Relaxed structures from a DFT study of these cases:
- a C vacancy with 3 N in place of 3 Si beside it near the interface of SiO2 on the polar faces of 4H-SiC
- a C vacancy near the interface of SiO2 on the polar faces of 4H-SiC

They can include metastable forms and reference structures, such as a clean host or a free molecule. Learned potentials proposed many of the starting structures, and made any amorphous part.

A periodic cell (C90H8N3O63Si117, charge +2, net moment 1 μB), relaxed in HSE06:
281
Lattice="11.0972 0 0 -0.4268 11.089 0 -0.8096 0.6209 25.9901" pbc="T T T"
C 4.043 4.654 0.531
C 4.923 1.651 0.678
C 6.136 6.887 0.74
C 3.15 7.65 0.659
C 8.254 9.06 0.737
C 10.834 0.141 0.805
C 7.946 1.074 0.77
C 1.87 2.405 0.799
C 9.995 3.076 0.829
C 7.014 3.915 0.821
C 0.953 5.325 0.758
C 9.169 6.095 0.838
C 0.165 8.316 0.846
C 5.288 9.841 0.821
C 2.301 10.587 0.797
Si 2.737 5.875 1.195
Si 3.614 2.918 1.254
Si 5.715 5.154 1.321
Si 7.016 10.354 1.302
Si 1.442 0.687 1.414
Si 6.578 2.199 1.385
Si 0.589 3.604 1.416
Si 8.72 4.346 1.42
Si 7.835 7.348 1.376
Si 4.856 8.109 1.362
Si 1.878 8.845 1.373
Si 9.962 9.528 1.407
Si 4.016 11.068 1.392
Si 9.616 1.391 1.532
Si -0.243 6.609 1.467
C 3.603 2.922 3.196
C 5.708 5.137 3.232
C 2.736 5.868 3.161
C 7.012 10.339 3.23
C 1.45 0.694 3.301
C 6.572 2.175 3.28
C 0.601 3.632 3.301
C 8.716 4.382 3.3
C -0.239 6.594 3.326
C 7.856 7.345 3.268
C 4.858 8.098 3.257
C 1.886 8.831 3.269
C 9.978 9.549 3.297
C 4.013 11.061 3.281
C 9.581 1.412 3.373
Si 2.324 4.151 3.841
Si 6.147 0.451 3.89
Si 3.165 1.206 3.883
Si 0.189 1.919 3.949
Si 8.277 2.659 3.915
Si 5.289 3.415 3.866
Si 10.426 4.865 3.92
Si 7.419 5.62 3.879
Si 4.433 6.368 3.854
Si 1.48 7.096 3.872
Si 9.563 7.829 3.909
Si 6.573 8.6 3.862
Si 3.587 9.332 3.892
Si 0.598 10.052 3.905
Si 8.701 10.775 3.929
C 6.136 0.438 5.798
C 3.161 1.204 5.805
C 0.175 1.92 5.834
C 8.269 2.655 5.805
C 5.291 3.409 5.78
C 2.324 4.153 5.763
C 10.422 4.865 5.81
C 7.426 5.621 5.781
C 4.445 6.372 5.778
C 1.476 7.097 5.774
C 9.567 7.831 5.796
C 6.572 8.598 5.775
C 3.585 9.33 5.8
C 0.6 10.058 5.81
C 8.693 10.779 5.821
Si 1.456 0.697 6.428
Si 9.548 1.419 6.41
Si 6.556 2.16 6.384
Si 3.592 2.929 6.401
Si 0.625 3.647 6.403
Si 8.703 4.382 6.4
Si 5.723 5.132 6.393
Si 2.746 5.872 6.397
Si -0.235 6.599 6.382
Si 7.849 7.356 6.377
Si 4.871 8.103 6.402
Si 1.882 8.821 6.405
Si 9.986 9.555 6.414
Si 6.985 10.309 6.435
Si 4.003 11.051 6.417
C 1.453 0.707 8.339
C 9.535 1.419 8.292
C 6.537 2.136 8.286
C 3.597 2.945 8.338
C 0.642 3.642 8.299
C 8.704 4.367 8.295
C 5.733 5.123 8.303
C 2.745 5.872 8.3
C -0.233 6.596 8.263
C 7.849 7.365 8.258
C 4.875 8.112 8.321
C 1.879 8.817 8.302
C 9.984 9.561 8.304
C 6.972 10.326 8.363
C 3.97 11.049 8.368
Si 9.142 6.135 8.835
Si 4.834 1.69 8.884
Si 10.031 3.126 8.865
Si 6.977 3.824 8.893
Si 4.029 4.675 8.945
Si 1.04 5.368 8.914
Si 6.162 6.861 8.899
Si 3.172 7.598 8.922
Si 0.165 8.314 8.907
Si 8.268 9.081 8.914
Si -0.705 11.294 8.912
Si 7.83 0.978 8.972
Si 1.922 2.429 8.956
Si 5.258 9.845 8.98
Si 2.257 10.529 8.952
C 10.073 3.114 10.722
N 4.077 4.842 10.717
C 9.145 6.139 10.683
N 2.075 10.461 10.714
C 6.982 3.654 10.783
C 1.076 5.343 10.82
C 6.181 6.819 10.784
C 3.179 7.621 10.823
C 0.157 8.292 10.799
C 8.244 9.112 10.809
C -0.714 11.308 10.799
C 7.791 1.133 10.928
C 2.005 2.439 10.942
C 5.194 9.86 10.979
Si 8.732 4.359 11.096
Si 5.746 5.047 11.323
Si 1.44 0.61 11.374
Si 2.793 5.863 11.405
Si -0.265 6.557 11.401
Si 7.873 7.325 11.399
Si 1.857 8.825 11.385
Si 9.99 9.559 11.4
Si 9.583 1.475 11.485
N 6.894 2.249 11.5
Si 0.59 3.648 11.489
Si 4.896 8.017 11.505
Si 7.024 10.393 11.486
C 3.225 2.621 11.683
C 4.426 10.736 11.79
C 8.757 4.356 12.812
C 6.696 2.201 13.031
C 3.508 2.848 13.102
C 1.476 0.614 13.197
C 5.791 5.062 13.166
C 4.097 10.891 13.17
C 2.807 5.826 13.299
C -0.277 6.524 13.298
C 7.899 7.263 13.284
C 1.896 8.795 13.252
C 10.018 9.547 13.259
C 7.054 10.281 13.339
C 9.608 1.458 13.447
C 0.541 3.62 13.403
C 4.943 8.01 13.417
Si 5.329 3.356 13.665
Si 6.267 0.493 13.827
Si 3.176 1.051 13.768
Si 8.373 2.895 13.85
Si 7.62 5.425 13.764
Si 9.6 7.803 13.846
Si 10.181 4.801 13.864
Si 4.564 6.245 13.892
Si 1.439 7.054 13.855
Si 0.62 10.006 13.869
Si 8.763 10.78 13.943
Si 0.261 1.858 13.982
Si 2.208 4.187 13.979
Si 6.686 8.517 13.981
Si 3.575 9.128 14.021
C 8.675 4.405 15.129
O 5.357 3.463 15.313
H 1.337 7.129 15.305
O 6.054 0.664 15.412
O 3.067 0.933 15.399
O 4.837 6.043 15.49
O 9.566 7.943 15.465
O 0.713 10.195 15.495
O 0.569 1.652 15.612
O 2.012 4.444 15.589
O 7.031 8.575 15.594
O 3.335 8.909 15.624
O 8.769 10.523 15.559
Si 8.534 9.013 16.133
Si 1.652 0.511 16.155
H 8.631 4.437 16.212
Si 5.182 4.709 16.363
Si 6.212 0.805 17.037
Si 2.438 5.066 17.049
O 2.523 6.677 17.017
H 10.467 1.772 17.109
Si 3.09 8.195 17.098
O 7.472 1.78 17.267
O 3.893 4.412 17.282
O 6.321 5.005 17.455
O 6.019 10.407 17.645
O 4.888 1.504 17.664
O 8.851 8.973 17.68
O 1.379 11.454 17.743
O 4.545 8.182 17.763
O 10.026 1.475 17.909
O 2.045 9.011 18.015
Si 8.633 2.135 18.35
O 1.542 4.562 18.285
O 8.791 3.756 18.445
Si 5.624 9.093 18.534
O 8.999 6.476 18.643
Si 8.45 7.984 18.895
O 6.836 8.094 18.896
Si 1.519 10.272 18.898
Si 4.539 2.206 19.1
Si 5.904 4.976 19.075
O 2.977 2.581 19.255
O 5.456 3.472 19.401
Si 8.73 5.063 19.411
H 4.873 5.957 19.399
Si 1.885 3.699 19.639
O 0.097 10.049 19.617
O 8.177 1.455 19.742
O 4.997 9.601 19.912
O 7.223 5.227 19.968
O 2.581 10.568 20.095
O 4.97 1.143 20.215
O 0.514 3.015 20.151
O 9.089 8.578 20.233
O 9.767 4.846 20.619
Si 4.118 10.74 20.62
Si -0.978 9.694 20.785
O 2.428 4.655 20.854
Si 8.673 1.156 21.252
Si -0.523 3.596 21.269
O 9.25 10.969 21.266
O 9.541 2.451 21.711
O 1.06 6.693 21.77
O -0.21 9.019 22.041
O 7.351 0.934 22.182
Si 1.654 5.236 22.167
O 4.551 10.665 22.175
O 0.407 4.21 22.462
Si 0.207 7.645 22.763
Si 5.625 11.53 23.048
O 9.98 6.815 23.239
O 2.532 5.466 23.509
O 5.193 1.556 23.818
O 1.153 7.938 24.05
O 8.819 4.495 24.156
O 4.163 3.718 24.28
O 5.058 6.026 24.348
O 3.927 8.225 24.312
O 6.667 8.268 24.337
O 6.162 10.676 24.299
O 2.615 1.621 24.412
O 9.725 2.058 24.357
O 2.365 10.151 24.377
O 8.705 10.398 24.387
O -0.015 11.289 24.377
Si 9.587 5.909 24.51
Si 3.675 5.184 24.624
Si 4.085 2.213 24.768
Si 2.427 8.594 24.792
Si 5.302 7.544 24.858
Si 7.303 9.7 24.866
Si 1.485 11.359 24.94
Si 9.615 11.659 24.926
Si 8.773 3.152 25.089
O -0.106 5.691 25.338
O 7.417 2.179 25.387
O 8.557 6.8 25.4
H 0.976 3.033 25.695
H 6.231 4.519 25.717
H -0.666 8.891 25.741
H 4.449 10.474 25.717

A periodic cell (C90H8N3O63Si117, charge +2, net moment 1 μB), relaxed in HSE06:
281
Lattice="11.0972 0 0 -0.4268 11.089 0 -0.8096 0.6209 25.9901" pbc="T T T"
C 4.037 4.64 0.532
C 4.918 1.636 0.676
C 6.131 6.872 0.74
C 3.144 7.635 0.659
C 8.249 9.044 0.736
C 10.828 0.126 0.802
C 7.941 1.059 0.766
C 1.864 2.39 0.798
C 9.989 3.062 0.828
C 7.007 3.9 0.82
C 0.948 5.312 0.758
C 9.164 6.08 0.838
C 0.159 8.301 0.846
C 5.284 9.824 0.818
C 2.295 10.572 0.796
Si 2.732 5.861 1.195
Si 3.608 2.903 1.252
Si 5.71 5.139 1.321
Si 7.011 10.338 1.299
Si 1.435 0.671 1.411
Si 6.573 2.184 1.382
Si 0.583 3.589 1.414
Si 8.714 4.332 1.419
Si 7.829 7.332 1.377
Si 4.851 8.093 1.362
Si 1.872 8.829 1.372
Si 9.956 9.512 1.406
Si 4.012 11.051 1.388
Si 9.611 1.375 1.528
Si -0.248 6.595 1.469
C 3.596 2.904 3.194
C 5.701 5.12 3.233
C 2.73 5.852 3.162
C 7.006 10.322 3.227
C 1.442 0.676 3.298
C 6.567 2.158 3.276
C 0.593 3.617 3.3
C 8.707 4.368 3.3
C -0.246 6.579 3.329
C 7.848 7.327 3.272
C 4.852 8.079 3.257
C 1.879 8.813 3.27
C 9.972 9.532 3.297
C 4.008 11.042 3.276
C 9.575 1.396 3.37
Si 2.316 4.134 3.838
Si 6.142 0.434 3.886
Si 3.158 1.186 3.876
Si 0.183 1.903 3.947
Si 8.272 2.642 3.912
Si 5.284 3.397 3.863
Si 10.416 4.851 3.919
Si 7.408 5.602 3.884
Si 4.426 6.348 3.856
Si 1.474 7.077 3.876
Si 9.555 7.813 3.911
Si 6.566 8.584 3.862
Si 3.58 9.313 3.889
Si 0.592 10.035 3.905
Si 8.695 10.759 3.926
C 6.132 0.42 5.791
C 3.155 1.179 5.794
C 0.168 1.904 5.83
C 8.264 2.639 5.8
C 5.285 3.388 5.775
C 2.317 4.132 5.76
C 10.409 4.852 5.807
C 7.408 5.601 5.795
C 4.436 6.349 5.786
C 1.47 7.073 5.785
C 9.556 7.814 5.8
C 6.563 8.58 5.777
C 3.578 9.306 5.794
C 0.593 10.039 5.811
C 8.687 10.763 5.818
Si 1.452 0.682 6.426
Si 9.541 1.404 6.408
Si 6.555 2.14 6.381
Si 3.587 2.9 6.384
Si 0.613 3.635 6.396
Si 8.692 4.363 6.403
Si 5.703 5.104 6.404
Si 2.741 5.844 6.403
Si -0.247 6.583 6.384
Si 7.836 7.338 6.383
Si 4.863 8.084 6.401
Si 1.877 8.802 6.405
Si 9.978 9.54 6.415
Si 6.979 10.294 6.433
Si 3.999 11.027 6.409
C 1.45 0.697 8.336
C 9.531 1.406 8.29
C 6.538 2.116 8.271
C 3.591 2.893 8.303
C 0.627 3.638 8.283
C 8.688 4.352 8.301
C 5.699 5.085 8.349
C 2.743 5.835 8.332
C -0.247 6.586 8.264
C 7.828 7.344 8.266
C 4.868 8.086 8.322
C 1.875 8.795 8.304
C 9.975 9.549 8.305
C 3.969 11.014 8.339
C 6.967 10.31 8.36
Si 9.128 6.122 8.837
Si 4.843 1.643 8.899
Si 1.909 2.435 8.949
Si 10.023 3.114 8.862
Si 6.968 3.79 8.907
Si 3.987 4.577 8.934
Si 1.016 5.357 8.917
Si 6.14 6.832 8.907
Si 3.168 7.574 8.924
Si 0.157 8.305 8.907
Si 8.258 9.066 8.916
Si 2.262 10.517 8.942
Si -0.705 11.287 8.913
Si 7.825 0.965 8.972
Si 5.253 9.824 8.972
C 10.07 3.113 10.719
C 9.129 6.137 10.684
N 2.099 10.46 10.703
C 6.975 3.62 10.806
C 1.038 5.357 10.823
C 6.125 6.753 10.794
C 3.184 7.572 10.824
C 0.155 8.297 10.796
C 8.237 9.098 10.811
C -0.681 11.325 10.794
C 7.795 1.123 10.935
C 2.063 2.519 10.88
N 3.906 4.487 10.9
C 5.197 9.839 10.967
Si 8.737 4.355 11.104
Si 1.507 0.691 11.34
Si 5.765 4.976 11.391
Si -0.285 6.572 11.405
Si 7.853 7.305 11.406
Si 1.858 8.829 11.376
Si 10.001 9.577 11.396
Si 9.596 1.472 11.482
N 6.914 2.243 11.531
Si 0.609 3.644 11.466
Si 2.712 5.86 11.464
Si 4.886 8.006 11.515
Si 7.022 10.387 11.487
C 3.312 3.164 11.562
C 4.441 10.744 11.761
C 8.769 4.372 12.82
C 6.713 2.218 13.061
C 3.565 2.969 13.099
C 4.106 10.938 13.135
C 1.504 0.668 13.165
C 5.817 5.086 13.213
C 1.906 8.824 13.237
C 2.798 5.872 13.329
C -0.273 6.549 13.299
C 7.905 7.281 13.288
C 10.035 9.576 13.255
C 7.061 10.296 13.34
C 9.625 1.476 13.442
C 0.57 3.645 13.389
C 4.947 8.035 13.421
Si 3.203 1.169 13.701
Si 5.347 3.39 13.724
Si 6.27 0.509 13.83
Si 7.649 5.446 13.786
Si 9.61 7.833 13.843
Si 0.648 10.06 13.839
Si 8.395 2.909 13.86
Si 10.207 4.815 13.859
Si 4.569 6.277 13.911
Si 1.432 7.1 13.868
Si 8.776 10.801 13.94
Si 0.283 1.887 13.963
Si 2.244 4.212 13.989
Si 6.692 8.538 13.983
Si 3.579 9.173 14.009
C 8.712 4.422 15.136
O 3.09 1.026 15.345
H 1.312 7.189 15.316
O 6.05 0.665 15.415
O 5.415 3.491 15.368
O 4.84 6.069 15.507
O 9.57 7.965 15.462
O 0.762 10.245 15.463
O 0.582 1.683 15.595
O 2.017 4.466 15.599
O 7.035 8.592 15.596
O 3.344 8.939 15.613
O 8.776 10.541 15.556
Si 1.697 0.565 16.119
Si 8.538 9.034 16.132
H 8.675 4.457 16.221
Si 5.198 4.748 16.396
Si 6.217 0.818 17.037
O 2.525 6.705 17.01
H 10.473 1.784 17.107
Si 2.442 5.093 17.055
Si 3.095 8.222 17.087
O 7.478 1.794 17.263
O 3.9 4.446 17.299
O 6.325 5.069 17.491
O 6.032 10.423 17.649
O 4.895 1.516 17.67
O 8.853 8.986 17.678
O 1.412 11.488 17.711
O 4.55 8.203 17.754
O 10.031 1.493 17.909
O 2.05 9.039 18.002
Si 8.636 2.146 18.35
O 1.549 4.588 18.293
O 8.784 3.768 18.455
Si 5.629 9.109 18.532
O 8.997 6.487 18.645
Si 8.453 7.997 18.893
O 6.84 8.109 18.901
Si 1.528 10.309 18.874
Si 4.549 2.224 19.103
Si 5.909 5.005 19.109
O 2.987 2.6 19.254
O 5.468 3.491 19.4
Si 8.733 5.076 19.42
H 4.875 5.974 19.457
Si 1.892 3.714 19.639
O 0.108 10.083 19.601
O 8.179 1.459 19.739
O 4.996 9.618 19.907
O 7.233 5.243 19.998
O 0.522 3.025 20.149
O 2.587 10.6 20.076
O 4.981 1.165 20.222
O 9.104 8.595 20.223
O 9.78 4.858 20.619
Si 4.121 10.76 20.613
Si -0.962 9.711 20.772
O 2.435 4.662 20.861
Si 8.678 1.162 21.249
Si -0.517 3.602 21.266
O 9.262 10.981 21.264
O 9.541 2.461 21.706
O 1.057 6.694 21.77
O -0.199 9.024 22.026
O 7.357 0.934 22.183
Si 1.654 5.24 22.171
O 4.549 10.674 22.17
O 0.41 4.211 22.465
Si 0.201 7.648 22.757
Si 5.628 11.528 23.046
O 9.975 6.818 23.239
O 2.528 5.472 23.514
O 5.197 1.552 23.822
O 1.143 7.937 24.05
O 8.82 4.487 24.155
O 4.144 3.706 24.275
O 3.921 8.206 24.312
O 6.66 8.255 24.335
O 6.161 10.664 24.292
O 2.611 1.604 24.409
O 9.723 2.045 24.355
O 5.057 6.009 24.351
O 2.368 10.138 24.378
O 8.701 10.383 24.385
O -0.019 11.273 24.375
Si 9.585 5.904 24.507
Si 3.67 5.175 24.626
Si 4.08 2.201 24.766
Si 2.423 8.581 24.791
Si 5.298 7.528 24.858
Si 7.298 9.687 24.863
Si 1.481 11.343 24.938
Si 9.611 11.646 24.923
Si 8.771 3.141 25.086
O -0.11 5.683 25.337
O 7.415 2.165 25.383
O 8.553 6.79 25.4
H 0.969 3.018 25.693
H 6.225 4.507 25.716
H -0.672 8.874 25.741
H 4.445 10.454 25.715

A periodic cell (C90H8N3O63Si117, charge +1), relaxed in HSE06:
281
Lattice="11.0972 0 0 -0.4268 11.089 0 -0.8096 0.6209 25.9901" pbc="T T T"
C 4.035 4.658 0.533
C 4.919 1.654 0.684
C 6.128 6.892 0.747
C 3.143 7.654 0.664
C 8.246 9.066 0.743
C 10.828 0.147 0.812
C 7.939 1.079 0.778
C 1.864 2.409 0.804
C 9.989 3.081 0.835
C 7.006 3.919 0.828
C 0.947 5.329 0.763
C 9.162 6.099 0.842
C 5.282 9.845 0.827
C 2.295 10.593 0.804
C 0.159 8.322 0.851
Si 2.73 5.879 1.203
Si 3.608 2.921 1.263
Si 5.708 5.157 1.33
Si 7.008 10.359 1.314
Si 1.436 0.692 1.424
Si 6.571 2.204 1.398
Si 0.583 3.608 1.424
Si 8.713 4.35 1.429
Si 7.828 7.353 1.383
Si 4.849 8.115 1.373
Si 1.873 8.85 1.382
Si 9.955 9.533 1.416
Si 4.011 11.072 1.404
Si 9.608 1.396 1.542
Si -0.249 6.614 1.473
C 3.597 2.926 3.201
C 5.7 5.141 3.238
C 2.73 5.872 3.165
C 7.004 10.346 3.238
C 1.443 0.699 3.307
C 6.563 2.179 3.288
C 0.594 3.637 3.305
C 8.708 4.385 3.306
C -0.246 6.599 3.328
C 7.848 7.35 3.272
C 4.851 8.105 3.264
C 1.881 8.837 3.276
C 9.971 9.554 3.3
C 4.007 11.067 3.289
C 9.572 1.419 3.381
Si 6.139 0.457 3.908
Si 3.159 1.211 3.898
Si 8.265 2.662 3.932
Si 5.281 3.418 3.881
Si 2.318 4.155 3.851
Si 10.418 4.87 3.927
Si 7.412 5.625 3.888
Si 4.427 6.373 3.865
Si 1.473 7.101 3.88
Si 9.556 7.833 3.916
Si 6.566 8.605 3.874
Si 3.581 9.341 3.909
Si 0.591 10.056 3.914
Si 8.694 10.78 3.939
Si 0.181 1.924 3.958
C 6.128 0.445 5.814
C 3.154 1.21 5.816
C 0.166 1.925 5.836
C 8.252 2.657 5.822
C 5.282 3.413 5.79
C 2.318 4.157 5.768
C 10.414 4.87 5.809
C 7.419 5.626 5.783
C 4.438 6.379 5.781
C 1.47 7.102 5.775
C 9.561 7.835 5.798
C 6.566 8.603 5.781
C 3.58 9.342 5.816
C 0.593 10.062 5.811
C 8.687 10.783 5.824
Si 1.447 0.7 6.438
Si 9.539 1.423 6.421
Si 6.536 2.163 6.42
Si 3.585 2.933 6.422
Si 0.617 3.653 6.408
Si 8.695 4.386 6.41
Si 5.716 5.138 6.403
Si 2.74 5.878 6.405
Si -0.241 6.603 6.389
Si 7.843 7.361 6.386
Si 4.866 8.11 6.419
Si 1.876 8.826 6.416
Si 9.98 9.559 6.423
Si 6.98 10.313 6.451
Si 3.997 11.065 6.454
C 1.442 0.709 8.333
C 9.526 1.423 8.295
C 6.505 2.138 8.332
C 3.585 2.954 8.349
C 0.631 3.649 8.291
C 8.698 4.371 8.296
C 5.728 5.129 8.301
C 2.74 5.881 8.298
C -0.236 6.599 8.263
C 7.846 7.369 8.259
C 4.873 8.12 8.326
C 1.875 8.822 8.304
C 9.98 9.563 8.305
C 6.969 10.33 8.364
C 3.965 11.069 8.412
Si 9.139 6.139 8.841
Si 10.027 3.129 8.87
Si 6.972 3.833 8.907
Si 1.037 5.37 8.919
Si 6.158 6.866 8.909
Si 3.171 7.606 8.932
Si 0.163 8.316 8.916
Si 8.263 9.085 8.923
Si 10.386 11.297 8.92
Si 7.822 0.979 8.988
Si 4.794 1.713 8.982
Si 1.903 2.434 8.962
Si 4.024 4.688 8.951
Si 5.26 9.851 9.024
Si 2.248 10.533 8.969
C 10.083 3.113 10.721
N 4.088 4.883 10.704
C 9.151 6.139 10.684
N 2.052 10.456 10.714
C 6.994 3.662 10.788
C 1.083 5.338 10.818
C 6.19 6.814 10.785
C 3.177 7.628 10.824
C 0.156 8.288 10.8
C 8.244 9.113 10.811
C -0.716 11.304 10.799
C 7.797 1.133 10.929
C 2.014 2.419 10.915
C 5.199 9.836 10.99
Si 8.743 4.361 11.099
Si 5.755 5.054 11.325
Si 1.442 0.624 11.374
Si 2.798 5.875 11.401
Si -0.258 6.552 11.402
Si 7.876 7.327 11.4
Si 1.859 8.828 11.39
Si 9.989 9.558 11.4
Si 9.585 1.471 11.484
N 6.905 2.258 11.492
C 3.346 2.601 11.528
Si 0.618 3.627 11.482
Si 4.905 8.03 11.507
Si 6.996 10.387 11.482
C 4.446 10.86 11.729
C 8.771 4.353 12.813
C 6.706 2.2 13.022
C 3.552 2.823 13.027
C 1.487 0.616 13.195
C 5.806 5.06 13.166
C 4.101 10.867 13.166
C 2.819 5.819 13.289
C -0.267 6.519 13.297
C 7.909 7.262 13.285
C 1.901 8.787 13.252
C 10.024 9.546 13.259
C 7.058 10.281 13.338
C 9.617 1.456 13.444
C 0.558 3.612 13.397
C 4.951 8 13.422
Si 5.327 3.344 13.631
Si 3.21 1.053 13.741
Si 6.239 0.484 13.8
Si 8.377 2.888 13.841
Si 7.63 5.422 13.76
Si 1.454 7.046 13.849
Si 9.611 7.8 13.841
Si 2.251 4.152 13.932
Si 10.197 4.793 13.861
Si 4.574 6.241 13.885
Si 0.633 10.006 13.861
Si 8.762 10.779 13.935
Si 0.273 1.851 13.975
Si 6.688 8.518 13.974
Si 3.593 9.149 14.007
C 8.687 4.4 15.124
O 5.353 3.446 15.29
H 1.346 7.109 15.3
O 6.067 0.659 15.401
O 3.069 0.952 15.386
O 4.839 6.027 15.489
O 9.576 7.94 15.463
O 0.727 10.192 15.49
O 0.562 1.642 15.613
O 2.068 4.41 15.558
O 7.039 8.572 15.593
O 3.338 8.89 15.618
O 8.777 10.523 15.556
Si 1.667 0.512 16.136
Si 8.542 9.012 16.12
H 8.643 4.432 16.208
Si 5.191 4.685 16.34
Si 6.214 0.798 17.014
Si 2.46 5.04 17.018
O 2.535 6.653 17.015
H 10.455 1.707 17.079
Si 3.092 8.177 17.079
O 7.472 1.774 17.268
O 3.915 4.394 17.287
O 6.335 4.977 17.435
O 6.018 10.403 17.641
O 4.894 1.497 17.657
O 8.859 8.971 17.672
O 1.392 11.442 17.731
O 4.541 8.173 17.768
O 10.03 1.461 17.907
O 2.044 8.986 18.009
Si 8.639 2.124 18.339
O 1.553 4.537 18.253
O 8.803 3.745 18.444
Si 5.627 9.086 18.522
O 9.007 6.471 18.638
Si 8.455 7.98 18.88
O 6.842 8.088 18.887
Si 1.528 10.259 18.876
Si 5.907 4.963 19.049
Si 4.545 2.199 19.089
O 2.983 2.57 19.26
O 5.461 3.463 19.402
Si 8.732 5.056 19.4
H 4.882 5.949 19.371
Si 1.889 3.694 19.617
O 0.109 10.044 19.613
O 8.183 1.453 19.739
O 5.016 9.594 19.912
O 7.223 5.22 19.951
O 0.516 3.015 20.138
O 2.592 10.552 20.078
O 4.975 1.136 20.209
O 9.095 8.572 20.222
O 9.762 4.84 20.618
Si 4.127 10.732 20.606
O 2.422 4.657 20.835
Si -0.972 9.688 20.772
Si 8.678 1.151 21.246
Si -0.521 3.591 21.257
O 9.253 10.961 21.26
O 9.551 2.441 21.709
O 1.058 6.69 21.771
O -0.211 9.014 22.037
O 7.355 0.932 22.181
Si 1.655 5.231 22.155
O 4.552 10.664 22.168
O 0.41 4.204 22.452
Si 0.205 7.643 22.762
Si 5.623 11.53 23.041
O 9.979 6.814 23.242
O 2.534 5.455 23.499
O 5.188 1.555 23.813
O 1.153 7.936 24.049
O 8.814 4.498 24.161
O 4.168 3.719 24.288
O 3.921 8.232 24.318
O 6.659 8.273 24.345
O 6.158 10.68 24.297
O 2.614 1.623 24.417
O 9.715 2.062 24.363
O 5.05 6.032 24.35
O 2.354 10.153 24.381
O 8.7 10.403 24.394
O -0.021 11.298 24.384
Si 9.583 5.911 24.515
Si 3.67 5.185 24.626
Si 4.086 2.213 24.773
Si 2.421 8.598 24.799
Si 5.294 7.549 24.867
Si 7.295 9.707 24.873
Si 1.479 11.364 24.949
Si 9.608 11.665 24.936
Si 8.765 3.156 25.097
O -0.11 5.695 25.342
O 7.407 2.185 25.393
O 8.55 6.801 25.403
H 0.97 3.036 25.7
H 6.223 4.521 25.724
H -0.67 8.898 25.746
H 4.443 10.479 25.724
